Relaxed structures from a DFT study of these cases:
- an O vacancy with 2 N in place of 2 O beside it near the interface of amorphous HfO2 on amorphous In2O3
- an O vacancy near the interface of amorphous HfO2 on amorphous In2O3

They can include metastable forms and reference structures, such as a clean host or a free molecule. Learned potentials proposed many of the starting structures, and made any amorphous part.

A periodic cell (Hf40In52N2O155, charge +4), relaxed in r2SCAN:
249
Lattice="11 0 0 0 11 0 0 0 26.2338" pbc="T T T"
Hf 7.714 8.137 0.239
Hf 5.505 5.532 0.256
O 9.527 7.18 0.321
O 5.835 9.496 0.255
O 10.931 4.555 0.408
O 3.802 6.482 0.475
O 1.042 0.84 0.555
In 9.813 0.217 0.68
In 1.736 5.683 0.696
O 7.713 0.875 0.76
O 2.683 3.691 0.954
O 2.783 9.732 1.113
In 5.697 0.374 1.387
In 0.73 2.879 1.356
In 4.27 8.31 1.373
O 3.762 1.315 1.571
O 6.399 7.217 1.573
O 8.659 9.377 1.663
O 9.879 1.995 1.913
In 10.729 8.369 1.9
In 7.904 2.885 2.02
O 5.54 4.648 2.029
O 1.537 7.329 2.085
In 2.112 0.192 2.462
O 6.08 2.053 2.643
In 4.184 3.11 2.663
O 0.978 4.809 2.847
O 0.179 10.228 3.048
O 8.162 4.731 3.121
O 5.576 10.227 3.241
O 1.326 1.996 3.273
In 7.465 9.308 3.321
In 6.289 6.071 3.399
O 4.284 7.504 3.384
In 10.11 5.391 3.545
O 10.054 7.495 3.726
In 2.358 6.492 3.775
In 10.263 1.509 3.96
O 8.228 2.043 4.089
O 3.489 4.569 4.115
O 7.137 7.653 4.416
O 2.645 10.617 4.513
In 6.303 1.018 4.59
O 4.298 2.059 4.638
In 1.592 3.637 4.594
O 10.424 3.521 4.841
In 4.214 9.113 4.807
In 0.752 9.614 5.006
O 7.87 10.501 4.954
O 2.227 8.102 5.241
In 8.1 3.79 5.259
O 6.29 5.135 5.346
O 1.3 5.628 5.517
O 9.166 5.578 5.645
In 8.904 7.606 5.559
O 10.72 0.517 5.718
In 4.733 3.77 5.803
In 3.185 0.93 6.142
O 5.069 10.766 6.144
O 6.646 2.53 6.197
O 1.828 2.634 6.426
O 10.334 8.915 6.467
O 4.58 7.999 6.618
In 8.994 10.609 6.664
In 10.758 4.851 6.797
In 2.596 6.774 6.92
In 5.957 6.433 7.074
O 7.529 7.988 7.123
O 4.118 5.267 7.202
O 4.197 2.398 7.489
In 0.339 1.659 7.56
O 9.794 3.171 7.67
O 1.911 10.974 7.676
In 5.686 9.495 7.802
In 6.05 1.539 7.93
O 1.455 5.047 8.113
O 7.42 10.897 8.066
O 10.154 0.146 8.415
O 9.8 6.04 8.4
In 2.914 3.682 8.501
O 1.62 7.738 8.48
O 7.177 5.314 8.565
In 0.483 9.448 8.561
In 8.225 7.311 8.975
O 4.751 0.051 9.09
O 5.873 7.884 9.112
O 1.508 2.212 9.387
In 8.94 4.022 9.395
In 0.549 6.239 9.526
O 9.66 8.834 9.63
In 2.737 0.44 9.678
O 6.51 2.506 9.702
In 8.708 10.953 9.967
O 3.985 4.497 10.064
In 6.008 4.573 10.112
O 1.482 9.961 10.452
O 9.393 1.984 10.605
O 10.584 4.653 10.574
In 5.603 0.997 10.943
O 6.843 10.264 10.871
In 0.399 2.764 11.133
O 7.938 7.378 11.097
In 5.984 8.276 11.104
O 7.797 4.374 11.298
O 3.635 1.435 11.353
O 0.579 7.133 11.401
O 5.619 6.161 11.606
In 9.737 8.283 11.732
O 1.874 4.214 11.911
In 3.627 5.393 11.917
O 9.182 10.33 12.011
In 1.901 8.677 12.051
In 8.383 2.668 12.408
O 6.759 1.388 12.616
In 0.098 5.414 12.676
In 7.509 5.981 12.691
O 3.266 7.212 12.81
O 0.962 1.488 12.863
In 2.968 2.486 13.046
O 10.249 3.562 13.015
O 5.877 8.924 13.086
In 7.338 10.441 13.199
O 9.395 6.839 13.3
O 3.13 9.761 13.273
O 4.347 4.062 13.403
O 0.188 8.952 13.386
In 10.573 10.919 13.404
O 9.269 1.467 14.073
O 7.325 3.568 14.318
Hf 4.328 8.246 14.292
O 1.595 3.799 14.428
N 7.083 5.044 14.541
O 0.589 6.349 14.516
O 8.703 9.251 14.65
Hf 0.147 2.517 14.678
O 3.739 1.409 14.765
In 2.462 10.668 14.948
O 5.662 6.996 15.037
Hf 10.296 7.871 15.049
Hf 5.319 4.098 15.127
O 7.017 0.315 15.187
O 0.557 0.347 15.286
Hf 1.938 5.394 15.64
Hf 8.099 2.137 15.739
O 9.746 3.527 15.701
O 1.722 8.497 15.717
O 4.303 9.794 15.716
N 2.819 7.41 15.838
Hf 5.103 0.601 16.185
O 9.169 6.472 16.191
O 6.001 2.54 16.337
O 3.447 4.133 16.254
Hf 7.079 6.605 16.395
Hf 8.207 10.033 16.511
O 9.294 0.773 16.668
O 1.004 2.323 16.681
O 5.701 5.165 16.9
O 10.044 9.075 16.86
O 0.82 5.095 17.19
O 7.136 8.419 17.207
Hf 9.588 4.737 17.283
Hf 0.211 0.67 17.503
O 8.198 3.167 17.544
O 3.624 0.962 17.584
O 6.421 10.911 17.556
Hf 2.735 2.844 17.691
Hf 2.333 8.262 17.721
O 1.471 10.133 18.026
O 0.62 7.399 18.147
Hf 6.434 3.849 18.175
O 7.726 5.573 18.246
O 4.571 3.148 18.624
O 8.556 10.075 18.777
O 1.568 1.536 19.034
O 10.425 4.358 19.037
Hf 10.145 8.615 18.97
O 10.131 1.437 19.07
O 2.947 6.527 19.114
Hf 6.545 9.636 19.087
O 3.415 9.036 19.28
O 2.185 3.912 19.421
Hf 1.062 5.716 19.367
O 5.85 7.795 19.436
Hf 3.008 0.061 19.504
O 8.968 7.306 19.776
O 5.066 10.794 19.896
O 6.184 4.428 20.144
Hf 0.256 2.833 20.158
Hf 7.185 6.38 20.237
Hf 8.966 0.5 20.449
O 10.567 9.942 20.387
Hf 4.017 7.474 20.517
O 7.263 1.769 20.578
Hf 4.195 3.517 20.557
O 0.418 7.429 20.601
O 3.64 1.622 20.865
O 7.253 10.182 21.013
O 0.392 4.878 21.196
O 8.514 5.106 21.269
O 2.006 10.626 21.266
O 9.624 2.404 21.353
O 5.492 6.574 21.527
Hf 5.73 0.712 21.599
Hf 7.537 3.451 21.837
O 3.279 4.74 21.833
Hf 0.894 9.031 21.832
Hf 9.916 6.501 21.918
O 1.143 2.418 21.977
O 7.848 7.529 21.992
O 2.785 7.92 22.028
O 5.442 2.784 22.139
O 9.309 0.094 22.403
O 10.03 8.493 22.689
O 4.301 10.868 22.726
Hf 2.535 1.022 22.828
Hf 8.068 9.512 22.903
Hf 1.373 4.389 22.999
O 6.515 4.749 23.168
O 0.647 6.428 23.194
Hf 10.266 1.72 23.316
Hf 6.557 6.761 23.416
O 6.817 0.28 23.487
O 8.268 2.758 23.534
Hf 4.482 4.4 23.576
O 6.179 8.794 23.617
O 3.037 2.824 23.738
O 0.849 0.524 23.809
O 9.208 6.241 23.915
O 1.202 8.97 23.874
O 10.812 3.609 23.983
O 4.643 6.408 24.042
Hf 2.655 7.264 24.087
O 2.577 5.196 24.406
Hf 5.054 10.264 24.552
Hf 10.481 7.839 24.747
O 8.573 8.975 24.81
O 3.17 0.447 24.85
O 9.386 1.077 25.043
O 3.538 8.904 24.951
Hf 7.456 1.744 25.12
In 9.399 4.654 25.275
O 6.951 6.518 25.428
O 4.997 3.874 25.461
O 5.506 1.12 25.553
O 1.255 7.242 25.615
Hf 1.785 10.141 25.561
In 3.573 2.269 25.849
O 7.851 3.548 26.173
O 10.894 9.488 26.229

A periodic cell (Hf40In52N2O155, charge +4), relaxed in r2SCAN:
249
Lattice="11 0 0 0 11 0 0 0 26.2338" pbc="T T T"
O 7.684 3.762 0.032
O 10.869 9.574 0.059
Hf 5.673 5.489 0.337
Hf 7.652 8.206 0.305
O 3.924 6.449 0.35
O 9.479 7.276 0.393
O 5.726 9.49 0.35
O 0.952 0.935 0.525
O 10.835 4.608 0.499
In 9.704 0.272 0.656
O 7.64 0.965 0.717
In 1.732 5.694 0.707
O 2.632 3.745 0.884
O 2.714 9.887 1.058
In 0.68 2.904 1.326
In 3.978 8.288 1.311
In 5.647 0.375 1.441
O 3.724 1.393 1.579
O 6.592 7.032 1.576
O 8.592 9.486 1.675
O 9.826 2.014 1.927
In 10.78 8.414 1.907
O 1.727 7.444 2.033
In 7.866 2.913 2.068
O 5.516 4.608 2.098
In 2.085 0.251 2.479
O 6.078 2.027 2.693
In 4.188 3.089 2.734
O 1.042 4.928 2.838
O 0.194 10.245 3.074
O 1.309 2.058 3.238
O 8.152 4.731 3.163
O 4.33 7.519 3.323
O 5.577 10.266 3.317
In 7.456 9.329 3.356
In 10.105 5.383 3.499
In 6.301 6.058 3.452
O 10.106 7.489 3.693
In 2.391 6.506 3.776
In 10.251 1.52 3.962
O 8.227 2.064 4.139
O 3.512 4.568 4.147
O 7.16 7.66 4.424
O 2.664 10.628 4.493
In 6.317 1.012 4.639
In 1.614 3.66 4.596
O 4.304 2.05 4.674
O 10.464 3.547 4.776
In 4.253 9.112 4.801
In 0.79 9.63 5.031
O 7.9 10.517 4.964
O 2.274 8.112 5.226
In 8.124 3.779 5.337
O 6.315 5.113 5.386
O 1.34 5.647 5.515
O 9.204 5.573 5.633
In 8.928 7.59 5.557
O 10.713 0.51 5.703
In 4.765 3.739 5.85
In 3.195 0.897 6.147
O 5.088 10.735 6.177
O 6.654 2.502 6.262
O 1.825 2.616 6.423
O 10.356 8.896 6.451
O 4.604 7.954 6.609
In 8.994 10.573 6.677
In 10.801 4.861 6.768
In 2.636 6.769 6.919
In 5.971 6.377 7.147
O 7.569 7.918 7.133
O 4.124 5.23 7.219
In 0.328 1.601 7.531
O 4.195 2.322 7.495
O 9.793 3.144 7.551
O 1.88 10.905 7.607
In 5.703 9.383 7.845
In 6.019 1.404 7.934
O 1.48 5.012 8.08
O 7.407 10.783 8.07
O 10.134 0.093 8.413
O 9.809 6.019 8.412
O 1.582 7.694 8.439
In 2.885 3.604 8.459
O 7.192 5.161 8.544
In 0.428 9.38 8.547
In 8.184 7.253 9.037
O 5.949 7.706 9.102
O 4.71 10.911 9.058
In 8.999 4.056 9.262
O 1.505 2.119 9.371
In 0.596 6.161 9.526
In 2.71 0.321 9.61
O 9.626 8.773 9.654
O 6.485 2.243 9.758
O 4.067 4.223 10.013
In 8.642 10.784 9.989
In 6.082 4.293 10.095
O 1.41 9.921 10.427
O 10.664 4.48 10.454
O 9.335 1.752 10.586
O 6.775 10.047 10.838
In 5.565 0.76 10.976
In 0.241 2.557 11.047
O 7.935 4.189 11.153
O 7.928 7.242 11.175
In 5.812 8.027 11.164
O 3.578 1.1 11.408
O 0.582 7.023 11.389
O 3.689 7.467 11.373
O 1.956 4.338 11.744
In 3.726 5.42 11.678
O 5.808 5.809 11.669
In 9.736 8.162 11.742
In 2.003 8.573 11.899
O 9.097 10.182 12.099
In 8.348 2.506 12.334
O 6.71 1.24 12.662
In 2.813 2.579 12.662
In 0.232 5.284 12.656
In 7.693 5.63 12.677
O 0.954 1.435 12.763
O 10.278 3.487 12.913
O 4.5 3.662 13.069
O 5.86 8.908 13.116
O 9.458 6.599 13.3
O 0.217 8.806 13.275
In 7.33 10.343 13.292
In 10.495 10.745 13.527
O 2.993 8.983 13.657
O 9.286 1.431 13.98
O 7.365 3.785 14.076
N 5.538 6.212 14.135
O 1.722 3.746 14.302
N 4.308 6.094 14.332
O 0.868 6.226 14.455
Hf 0.224 2.496 14.607
Hf 4.688 8.271 14.627
Hf 5.363 4.098 14.811
O 9.111 9.339 14.887
Hf 10.405 7.636 14.989
O 0.634 0.404 15.198
In 2.103 9.987 15.219
O 7.102 0.275 15.29
Hf 8.072 2.212 15.501
Hf 2.426 5.438 15.494
O 4.195 10.195 15.518
O 9.78 3.524 15.601
O 6.331 8.305 15.816
O 3.641 3.805 15.979
O 0.971 8.421 15.977
O 5.984 2.509 16.093
O 9.129 6.292 16.073
O 3.357 7.316 16.277
Hf 5.26 0.554 16.446
O 6.05 5.265 16.521
O 9.288 0.981 16.6
O 1.023 2.381 16.59
Hf 8.395 10.151 16.679
Hf 7.23 7.006 16.939
Hf 9.439 4.636 17.21
O 1.66 5.025 17.24
O 8.058 3.157 17.397
Hf 0.218 0.702 17.516
O 8.6 8.292 17.523
O 10.352 9.926 17.474
Hf 2.619 3.062 17.639
O 6.342 10.445 17.607
O 3.799 1.181 17.654
Hf 2.235 8.131 17.709
O 1.943 10.232 17.711
Hf 6.374 4.022 18.015
O 0.415 7.298 18.178
O 7.85 5.478 18.382
O 4.492 3.496 18.523
O 6.353 7.602 18.733
O 10.614 4.324 18.757
O 1.551 1.549 18.981
Hf 10.052 8.644 19.042
O 8.31 10.253 19.021
O 10.09 1.492 19.095
O 2.84 6.543 19.111
Hf 3.029 0.069 19.403
Hf 1.033 5.734 19.369
O 3.336 8.95 19.402
Hf 6.456 9.537 19.405
O 2.156 3.88 19.581
O 5.028 10.832 19.934
O 8.967 7.318 20.038
Hf 0.231 2.859 20.126
O 6.127 4.562 20.081
Hf 7.179 6.415 20.319
O 10.486 10.056 20.432
Hf 8.901 0.599 20.485
Hf 4.141 3.657 20.466
O 7.197 1.863 20.6
Hf 3.669 7.395 20.736
O 0.44 7.582 20.652
O 3.68 1.721 20.819
O 5.578 7.492 21.127
O 0.3 4.937 21.156
O 7.129 10.274 21.229
O 1.977 10.765 21.211
O 8.551 5.151 21.283
O 9.562 2.523 21.377
Hf 5.657 0.859 21.632
O 3.451 5.22 21.579
Hf 7.492 3.563 21.819
Hf 9.886 6.608 21.944
Hf 0.785 9.227 21.871
O 1.054 2.498 21.958
O 5.406 2.952 22.16
O 7.839 7.604 22.161
O 2.621 8.184 22.158
O 9.264 0.221 22.466
Hf 2.503 1.146 22.736
O 9.973 8.604 22.75
O 6.364 5.144 22.77
O 4.257 10.982 22.766
Hf 1.307 4.479 22.975
Hf 8.072 9.643 23.001
O 0.693 6.5 23.138
Hf 10.231 1.849 23.311
Hf 6.37 7.056 23.423
O 3.01 3.034 23.462
Hf 4.429 4.59 23.46
O 6.764 0.533 23.564
O 8.185 3.068 23.613
O 4.438 6.683 23.644
O 0.8 0.607 23.734
O 6.157 9.047 23.717
O 10.836 3.712 24.027
O 9.31 6.31 24.001
O 1.071 9.065 23.971
Hf 2.513 7.381 24.111
O 2.58 5.281 24.341
Hf 4.958 10.415 24.611
O 3.083 0.683 24.812
Hf 10.407 7.93 24.818
O 8.555 9.105 24.905
O 3.432 9.066 24.964
O 9.331 1.291 25.057
Hf 7.364 1.894 25.119
O 5.051 4.001 25.289
In 9.346 4.707 25.308
O 6.838 6.662 25.328
Hf 1.692 10.345 25.524
O 5.429 1.221 25.64
O 1.158 7.219 25.661
In 3.609 2.424 25.831

A periodic cell (Hf40In52N2O155, charge +2), relaxed in r2SCAN:
249
Lattice="11 0 0 0 11 0 0 0 26.2338" pbc="T T T"
O 7.782 3.721 0.015
O 10.877 9.556 0.016
O 9.519 7.229 0.304
Hf 7.705 8.191 0.264
O 5.779 9.482 0.292
O 10.977 4.612 0.424
Hf 5.679 5.492 0.381
O 1.038 0.902 0.545
O 3.955 6.451 0.46
In 9.793 0.277 0.639
In 1.817 5.723 0.579
O 7.701 0.932 0.73
O 2.713 3.736 0.964
O 2.752 9.771 1.067
In 5.702 0.363 1.415
In 0.754 2.945 1.409
In 4.173 8.302 1.369
O 3.762 1.33 1.582
O 6.606 7.11 1.637
O 8.651 9.426 1.675
O 9.894 2.018 1.896
In 10.757 8.364 1.903
O 1.607 7.321 2.05
In 7.917 2.886 2.077
O 5.563 4.612 2.145
In 2.12 0.194 2.459
O 6.091 2.031 2.656
In 4.181 3.081 2.728
O 1.029 4.816 2.892
O 8.228 4.703 3.135
O 0.218 10.202 3.073
O 1.37 1.994 3.275
O 5.638 10.196 3.251
O 4.285 7.513 3.351
In 7.502 9.208 3.354
In 6.465 5.961 3.488
In 10.151 5.355 3.613
O 10.031 7.473 3.717
In 2.373 6.451 3.788
In 10.294 1.436 3.918
O 8.254 1.968 4.09
O 3.498 4.527 4.194
O 7.148 7.604 4.514
O 2.701 10.552 4.473
In 6.34 0.947 4.572
O 4.336 2.002 4.654
O 10.431 3.439 4.743
In 1.573 3.625 4.671
In 4.263 9.042 4.841
O 7.9 10.425 4.969
In 0.822 9.592 5.053
O 2.269 8.04 5.28
O 6.393 5.012 5.425
In 8.277 3.605 5.452
O 1.268 5.601 5.571
In 8.946 7.526 5.645
O 10.723 0.451 5.682
O 9.229 5.502 5.682
In 4.789 3.698 5.839
In 3.203 0.855 6.115
O 6.686 2.397 6.209
O 5.118 10.685 6.159
O 1.829 2.529 6.425
O 10.378 8.861 6.471
O 4.632 7.888 6.633
In 9.009 10.539 6.669
In 10.755 4.917 7.001
In 2.624 6.698 6.996
In 6.013 6.302 7.152
O 7.577 7.849 7.209
O 4.174 5.168 7.269
O 9.649 3.064 7.391
In 0.338 1.541 7.521
O 4.208 2.298 7.477
O 1.887 10.824 7.54
In 6.001 1.294 7.818
In 5.752 9.271 7.871
O 1.559 4.954 8.123
O 7.42 10.714 8.09
O 10.089 6.418 8.338
O 10.148 0.036 8.397
In 2.961 3.556 8.56
O 7.272 5.094 8.581
O 1.701 7.628 8.605
In 0.337 9.175 8.561
O 4.724 10.868 8.971
In 8.259 7.091 9.091
O 5.94 7.592 9.148
In 8.704 3.436 9.267
O 1.525 2.067 9.351
In 2.666 0.211 9.522
O 6.616 2.316 9.555
In 0.712 5.978 9.72
O 9.524 8.809 9.727
O 10.45 4.265 9.998
In 8.627 10.736 9.996
In 6.009 4.413 10.135
O 4.029 4.141 10.215
O 1.322 9.891 10.391
O 9.337 1.705 10.558
In 5.589 0.796 10.792
O 6.675 9.991 10.892
In 0.377 2.754 11.063
O 7.818 4.128 11.209
O 7.908 7.159 11.197
In 5.687 7.918 11.196
O 3.605 0.963 11.261
O 3.573 7.36 11.37
O 1.669 4.687 11.476
O 0.37 7.079 11.467
O 5.752 5.786 11.811
In 9.606 8.22 11.814
In 1.941 8.546 11.834
In 3.646 5.329 12.041
O 8.948 10.232 12.178
In 8.34 2.458 12.295
O 6.64 1.279 12.523
In 7.663 5.605 12.709
O 0.979 1.583 12.797
O 10.172 3.604 12.814
In 0.179 5.388 12.834
In 3.05 2.005 12.943
O 4.379 3.519 13.095
O 5.809 8.651 13.201
In 7.037 10.319 13.194
O 0.101 8.87 13.374
O 9.294 6.729 13.476
O 3.051 9.192 13.458
In 10.226 10.737 13.721
O 9.231 1.587 13.997
O 1.503 3.96 14.192
O 7.187 3.956 14.181
N 4.086 5.986 14.322
O 3.708 0.928 14.597
Hf 0.128 2.596 14.592
Hf 4.369 8.033 14.606
O 0.547 6.275 14.68
Hf 5.137 4.217 14.823
O 8.895 9.385 14.935
In 2.25 10.388 14.894
Hf 10.259 7.745 15.041
O 6.965 0.429 15.157
O 0.518 0.455 15.207
Hf 2.29 5.46 15.411
Hf 7.928 2.379 15.511
O 9.686 3.724 15.568
N 2.499 7.557 15.8
O 5.97 8.034 15.809
O 1.357 8.531 15.772
O 3.514 3.789 15.945
Hf 4.924 0.615 16.203
O 5.903 2.595 16.228
O 3.803 9.75 16.206
O 9.002 6.594 16.316
O 9.215 1.121 16.537
O 0.922 2.444 16.564
O 5.918 5.337 16.577
Hf 8.217 10.382 16.64
Hf 7.035 7.104 17.082
Hf 9.352 4.769 17.23
O 1.713 5.087 17.315
O 10.209 9.907 17.273
O 6.165 10.479 17.338
O 8.029 3.266 17.415
Hf 0.132 0.768 17.508
O 3.666 1.236 17.616
Hf 2.427 8.521 17.643
Hf 2.536 3.176 17.655
O 8.131 8.632 17.839
Hf 6.26 4.021 17.995
O 0.548 7.518 18.035
O 1.623 10.352 18.072
O 7.703 5.55 18.407
O 4.401 3.521 18.553
O 10.591 4.508 18.724
O 8.137 10.872 18.803
Hf 10.073 8.655 18.909
O 1.538 1.761 18.978
O 6.062 7.704 18.951
O 10.115 1.637 19.079
O 2.936 6.798 19.067
O 3.642 9.26 19.245
Hf 6.493 9.781 19.157
Hf 1.112 5.891 19.264
Hf 3.036 0.305 19.412
O 2.161 4.063 19.615
O 5.123 0.118 19.837
O 9.017 7.295 19.949
Hf 0.239 3.026 20.144
O 6.083 4.553 20.133
Hf 7.169 6.439 20.319
O 10.372 10.046 20.305
Hf 8.916 0.726 20.45
Hf 4.121 3.705 20.536
O 0.452 7.628 20.54
Hf 3.897 7.732 20.507
O 7.218 1.927 20.697
O 3.617 1.795 20.877
O 0.293 5.032 21.116
O 7.152 10.255 21.115
O 1.929 10.812 21.186
O 8.504 5.175 21.292
O 9.604 2.582 21.375
O 5.501 7.045 21.384
Hf 5.683 0.884 21.637
Hf 0.788 9.241 21.767
Hf 7.463 3.597 21.888
O 3.274 4.949 21.854
Hf 9.905 6.618 21.861
O 1.117 2.576 21.955
O 2.691 8.155 21.971
O 7.828 7.601 22.087
O 5.374 2.933 22.219
O 9.288 0.233 22.429
O 9.989 8.613 22.668
O 4.255 10.967 22.718
Hf 2.496 1.158 22.789
Hf 8.067 9.647 22.913
Hf 1.345 4.53 22.962
O 6.401 5.004 23.036
O 0.716 6.562 23.094
Hf 10.236 1.876 23.313
Hf 6.398 6.988 23.423
O 6.786 0.464 23.542
O 8.217 2.972 23.602
Hf 4.425 4.527 23.59
O 6.154 8.993 23.641
O 2.994 2.95 23.727
O 0.81 0.666 23.769
O 4.48 6.597 23.82
O 1.129 9.111 23.841
O 9.325 6.325 23.937
O 10.812 3.754 23.976
Hf 2.558 7.396 23.997
O 2.515 5.303 24.451
Hf 4.993 10.389 24.567
Hf 10.447 7.946 24.729
O 3.127 0.57 24.83
O 8.562 9.075 24.832
O 3.479 9.018 24.897
O 9.361 1.25 25.05
Hf 7.412 1.867 25.136
In 9.411 4.766 25.328
O 5.036 3.967 25.439
O 6.869 6.643 25.377
Hf 1.749 10.241 25.538
O 5.47 1.193 25.614
O 1.238 7.351 25.595
In 3.579 2.349 25.86

A periodic cell (Hf40In52N2O155, charge +2), relaxed in r2SCAN:
249
Lattice="11 0 0 0 11 0 0 0 26.2338" pbc="T T T"
O 7.727 3.791 0.075
O 10.875 9.557 0.05
Hf 7.682 8.174 0.299
O 5.769 9.417 0.331
O 0.027 4.59 0.427
Hf 5.842 5.372 0.37
O 4.085 6.338 0.394
O 9.542 7.266 0.393
In 1.92 5.645 0.468
O 1.012 0.89 0.573
In 9.76 0.277 0.683
O 7.67 0.976 0.739
O 2.741 3.688 0.986
O 2.742 9.758 1.071
In 4.034 8.182 1.311
In 0.76 2.927 1.43
In 5.697 0.307 1.455
O 3.764 1.292 1.607
O 6.731 6.952 1.6
O 8.601 9.477 1.658
O 9.874 2.03 1.937
In 10.841 8.311 1.899
O 1.766 7.272 1.968
In 7.879 2.875 2.111
O 5.606 4.543 2.159
In 2.112 0.187 2.467
O 6.089 1.967 2.709
In 4.2 3.046 2.735
O 1.008 4.795 2.903
O 0.247 10.142 3.034
O 8.204 4.68 3.206
O 1.349 1.982 3.298
O 4.372 7.453 3.324
O 5.638 10.185 3.32
In 7.537 9.255 3.377
In 6.378 6.007 3.498
In 10.137 5.359 3.612
O 10.147 7.476 3.736
In 2.403 6.409 3.757
In 10.28 1.505 3.975
O 8.246 1.997 4.144
O 3.516 4.523 4.164
O 7.234 7.611 4.479
O 2.7 10.562 4.497
In 6.33 0.952 4.641
O 4.316 2.014 4.685
In 1.603 3.62 4.66
O 10.451 3.479 4.843
In 4.279 9.053 4.797
In 0.812 9.562 5.003
O 7.93 10.464 4.976
O 2.286 8.036 5.199
In 8.187 3.696 5.402
O 6.347 5.081 5.439
O 1.308 5.608 5.544
O 10.773 0.462 5.679
O 9.207 5.529 5.665
In 8.972 7.548 5.675
In 4.778 3.719 5.846
In 3.208 0.856 6.157
O 6.66 2.466 6.238
O 5.117 10.73 6.197
O 1.85 2.55 6.431
O 10.399 8.895 6.468
O 4.629 7.947 6.589
In 9.049 10.586 6.665
In 10.769 4.861 6.9
In 2.615 6.742 6.948
O 4.133 5.208 7.229
In 5.959 6.357 7.194
O 7.554 7.883 7.226
In 0.362 1.589 7.54
O 4.205 2.341 7.513
O 9.692 3.071 7.483
O 1.908 10.886 7.641
In 6.008 1.374 7.889
In 5.746 9.347 7.891
O 7.439 10.806 8.018
O 1.518 4.967 8.095
O 10.114 6.408 8.195
O 10.181 0.088 8.401
In 2.966 3.635 8.541
O 7.275 5.134 8.601
O 1.748 7.678 8.586
In 0.442 9.283 8.562
In 8.351 7.094 9.007
O 4.713 10.944 9.032
O 5.735 7.612 9.098
In 8.714 3.495 9.315
O 1.538 2.165 9.38
In 2.704 0.348 9.63
O 6.591 2.355 9.645
In 0.673 6.049 9.629
O 9.598 8.832 9.646
In 8.671 10.792 9.947
O 4.033 4.44 10.103
O 10.369 4.439 10.158
In 6.022 4.459 10.173
O 1.367 9.98 10.445
O 9.363 1.782 10.58
O 6.782 9.994 10.598
In 5.644 0.732 10.9
In 0.36 2.829 11.055
O 7.916 7.177 11.061
In 5.91 8.048 11.111
O 7.779 4.131 11.266
O 3.669 1.131 11.368
O 1.682 4.751 11.425
O 0.416 7.159 11.365
In 9.593 8.248 11.72
O 5.751 5.945 11.844
In 3.611 5.464 11.932
In 1.825 8.649 11.949
O 3.7 7.616 11.982
O 9.046 10.306 12.098
In 8.352 2.486 12.379
O 6.753 1.17 12.585
O 0.973 1.56 12.715
In 0.124 5.423 12.704
In 7.624 5.595 12.738
O 10.222 3.588 12.859
In 3.034 2.177 13.067
O 4.305 3.856 13.064
O 5.931 8.974 13.051
O 9.317 6.652 13.246
O 0.014 8.902 13.281
In 10.598 10.951 13.349
In 7.387 10.399 13.498
O 2.67 9.327 13.711
O 9.253 1.57 14.049
Hf 4.342 8.225 14.063
O 1.642 3.845 14.18
O 7.179 3.883 14.175
O 0.673 6.324 14.468
N 4.057 6.182 14.614
O 4.275 1.722 14.661
Hf 0.166 2.615 14.651
Hf 5.096 4.019 14.914
Hf 10.219 7.777 14.931
O 8.814 9.441 14.908
O 0.556 0.486 15.136
O 7.008 0.532 15.393
Hf 2.197 5.498 15.514
Hf 8.073 2.512 15.645
O 9.808 3.801 15.648
O 5.959 8.104 15.609
In 1.828 9.864 15.602
O 4.003 9.954 15.719
N 3.626 7.036 15.809
O 8.913 6.47 15.97
O 3.471 3.914 16.063
O 0.612 8.317 16.116
Hf 5.037 0.758 16.196
O 6.044 2.681 16.425
O 6.002 5.297 16.451
O 9.274 1.194 16.598
O 0.994 2.493 16.578
Hf 7.138 7.015 16.737
Hf 8.272 10.423 16.701
Hf 4.449 8.493 17.093
Hf 9.553 4.952 17.353
O 1.62 5.147 17.403
O 5.9 10.152 17.447
Hf 0.145 0.846 17.529
O 8.17 3.435 17.518
O 10.15 10.025 17.519
O 8.142 8.566 17.558
O 1.748 10.625 17.6
O 3.84 1.286 17.717
Hf 2.547 3.18 17.735
Hf 6.342 4.118 18.005
O 10.503 6.681 18.239
O 7.746 5.752 18.379
O 4.434 3.679 18.519
O 5.777 7.648 18.473
O 3.319 9.059 18.723
O 10.657 4.182 18.803
O 7.964 10.898 18.785
Hf 9.9 8.531 18.863
O 1.548 1.669 19.003
Hf 2.986 0.131 19.217
O 10.126 1.494 19.193
Hf 6.664 9.488 19.272
Hf 1.05 5.798 19.371
O 2.896 6.521 19.612
O 2.159 3.919 19.671
O 8.201 8.086 19.88
O 6.152 4.52 20.141
O 4.92 10.31 20.14
Hf 0.256 2.884 20.199
Hf 7.153 6.433 20.34
O 10.307 9.949 20.313
Hf 3.811 7.993 20.406
Hf 8.883 0.643 20.494
Hf 4.162 3.62 20.501
O 0.159 7.534 20.536
O 3.859 1.631 20.656
O 7.155 1.86 20.68
O 1.92 10.763 21.13
O 0.288 4.901 21.209
O 8.565 5.201 21.172
O 5.553 7.355 21.153
O 7.223 10.271 21.179
O 9.545 2.511 21.441
Hf 5.654 0.716 21.587
Hf 0.692 9.22 21.729
Hf 7.469 3.556 21.824
O 3.24 4.69 21.916
O 2.577 8.216 21.919
O 1.136 2.458 22.025
Hf 9.956 6.469 22.089
O 5.392 2.88 22.237
O 7.9 7.426 22.236
O 9.356 0.137 22.475
Hf 2.478 1.063 22.82
O 9.991 8.509 22.753
O 4.247 10.966 22.79
O 6.383 5.059 22.854
Hf 8.111 9.571 22.949
Hf 1.412 4.413 22.998
O 0.809 6.465 23.065
Hf 10.235 1.816 23.352
Hf 6.292 7.015 23.392
Hf 4.468 4.439 23.547
O 6.79 0.46 23.573
O 8.162 3.031 23.629
O 4.385 6.554 23.58
O 6.16 9.008 23.615
O 0.817 0.612 23.84
O 3.011 2.849 23.782
O 1.103 9.093 23.845
Hf 2.526 7.375 23.929
O 10.831 3.67 24.009
O 9.478 6.242 24.084
O 2.548 5.246 24.497
Hf 4.986 10.355 24.611
Hf 10.45 7.968 24.831
O 3.124 0.508 24.879
O 3.482 8.955 24.898
O 8.566 9.073 24.879
O 9.326 1.272 25.084
Hf 7.352 1.85 25.11
O 6.842 6.662 25.299
O 5.122 3.881 25.387
In 9.442 4.625 25.367
Hf 1.736 10.208 25.543
O 1.261 7.331 25.59
O 5.45 1.135 25.656
In 3.591 2.311 25.869
